Relaxed structures: PbTi2SnO6

One point defect at a time was put into PbTi2SnO6: Sn interstitial; H interstitial. The perfect cell has 30 atoms. Its lattice was held, and the atoms relaxed.

PbTi2SnO6 (Amm2), relaxed in PBEsol:
{"group": "Amm2", "cell": {"a": 3.811, "b": 7.603, "c": 9.024}, "sites": [["O", "2b", 0.5, 0, 0.3438], ["O", "2b", 0.5, 0, 0.822], ["O", "4d", 0, 0.2393, 0.3321], ["O", "4e", 0.5, 0.2318, 0.0847], ["Pb", "2a", 0, 0, 0.0078], ["Sn", "2a", 0, 0, 0.4869], ["Ti", "4e", 0.5, 0.2485, 0.7761]]}

A neutral Sn interstitial in PbTi2SnO6 (Amm2), 30-atom cell, relaxed in PBEsol:
31
Lattice="-3.8109 -3.8013 4.5121 3.8109 3.8013 4.5121 -3.8109 7.6026 0" pbc="T T T"
O -1.822 3.824 1.217
O 0.149 1.949 1.538
O -3.814 5.505 1.482
Ti -1.728 1.866 1.696
Ti -1.661 5.73 1.746
O -2.014 7.575 1.815
O -1.793 -0.025 1.93
O -1.865 2.317 3.476
O -1.813 5.427 3.524
O -5.716 5.525 3.709
Sn -4.466 -0.012 4.002
O -5.552 2.043 3.962
Sn -2.909 7.353 4.028
O -2.01 9.386 4.019
O 2.012 5.508 4.183
Pb -0.022 3.792 4.338
Pb -3.642 3.854 4.255
Sn -1.805 0.301 4.371
Pb -7.45 3.85 4.449
Sn 0.025 7.556 4.721
O -1.912 3.869 5.828
O -1.964 7.486 6.035
O -3.639 1.969 6.103
O -0.027 5.775 6.055
O -0.055 1.974 6.167
O -3.8 5.636 6.252
Ti -1.911 9.451 6.448
Ti -1.916 5.598 6.633
Ti -1.813 -1.779 6.729
O -1.846 0.035 6.738
Ti -1.817 2.103 6.771

A neutral H interstitial in PbTi2SnO6 (Amm2), 30-atom cell, spin-polarized, relaxed in PBEsol:
31
Lattice="-3.8109 -3.8013 4.5121 3.8109 3.8013 4.5121 -3.8109 7.6026 0" pbc="T T T"
O -1.941 3.718 1.429
O -3.823 5.53 1.444
O -1.946 -0.081 1.604
O -0.023 1.883 1.606
O -1.966 7.56 1.663
Ti -1.987 5.673 2.04
Ti -1.944 1.786 2.052
Ti -1.961 9.414 2.205
O -5.761 5.46 3.565
H -2.44 -1.312 3.808
O -5.653 1.906 3.8
O -2.015 1.965 3.79
O -2.009 5.484 3.778
O 1.919 5.533 3.794
O 1.849 1.914 3.984
Pb -0.129 3.765 4.433
Pb -3.824 3.719 4.501
Sn 0.016 7.44 4.604
Sn -3.961 0.033 4.742
Sn -3.89 7.449 4.688
O -1.949 7.471 5.881
O -1.957 -0.115 6.047
O -0.071 1.736 5.974
O -0.035 5.687 6.014
O -3.865 1.752 6.077
O -1.944 3.721 6.121
O -3.88 5.695 6.145
Ti -1.93 9.43 6.147
Ti -1.923 1.817 6.561
Ti -1.941 5.601 6.565
Pb -3.799 7.611 8.97
